Relaxed structures from a DFT study of Si3Ge (P-4m2) with In on 6.25% of the Ge sites (7.5×10²⁰ cm⁻³); ordered alloy, periodic array of neutral dopants, at the undoped r2SCAN lattice

They can include metastable forms, forms that only their symmetry keeps from distorting, and reference structures, such as a clean host or a free molecule. Many lattices were held, and may come from another functional.

A doped cell (15 Ge, 1 In and 48 Si atoms), relaxed in r2SCAN on the undoped crystal's lattice:
64
Lattice="0 0 -10.9852 7.7711 7.7711 5.4926 7.7711 -7.7711 -5.4926" pbc="T T T"
Si 7.771 -5.736 -14.985
Si 5.824 -5.807 -13.693
Si 9.719 -5.808 -13.693
Si 5.81 -3.87 -12.362
Si 9.733 -3.87 -12.362
Ge 3.861 -3.861 -10.983
Ge 7.771 -3.885 -10.983
In 0 -0.001 -10.985
Ge 7.772 -0.002 -10.981
Si 7.771 -5.833 -9.585
Si 3.872 -1.935 -9.57
Si 7.771 -1.945 -9.576
Si 11.67 -1.935 -9.57
Si 3.872 1.932 -9.57
Si 7.771 1.942 -9.578
Si 11.67 1.932 -9.57
Si 5.824 -1.949 -8.237
Si 9.717 -1.948 -8.236
Si 5.825 1.946 -8.237
Si 9.717 1.945 -8.236
Si 5.837 -3.902 -6.903
Si 9.705 -3.902 -6.903
Si 1.94 -0.002 -6.888
Si 5.827 -0.001 -6.898
Si 9.714 -0.001 -6.896
Si 13.604 -0.002 -6.888
Si 5.836 3.898 -6.903
Si 9.705 3.897 -6.902
Ge 7.771 -3.872 -5.486
Ge 3.887 -0.003 -5.491
Ge 7.769 -0.002 -5.494
Ge 11.655 -0.003 -5.492
Ge 3.91 3.911 -5.49
Ge 7.77 3.866 -5.486
Si 3.902 -1.965 -4.112
Si 11.64 -1.965 -4.113
Si 7.772 -1.933 -4.09
Si 7.771 1.928 -4.09
Si 3.901 1.961 -4.113
Si 11.641 1.96 -4.114
Si 7.771 5.732 -4.001
Si 1.965 -1.95 -2.779
Si 13.576 -1.949 -2.78
Si 1.966 1.945 -2.78
Si 13.576 1.945 -2.78
Si 5.829 -1.944 -2.745
Si 9.714 -1.944 -2.745
Si 5.828 1.941 -2.745
Si 9.715 1.941 -2.745
Si 5.824 5.804 -2.709
Si 9.719 5.804 -2.708
Si 2.038 -0.002 -1.486
Si 13.503 -0.002 -1.486
Si 5.842 -0.002 -1.398
Si 9.702 -0.002 -1.399
Si 5.808 3.867 -1.376
Si 9.735 3.867 -1.376
Ge 3.904 -0.002 -0.003
Ge 11.639 -0.002 -0.002
Ge 3.86 3.857 0.002
Ge 7.771 3.883 0
Ge 11.682 3.857 0.003
Ge 7.771 7.769 0.003
Si 7.771 5.829 1.4
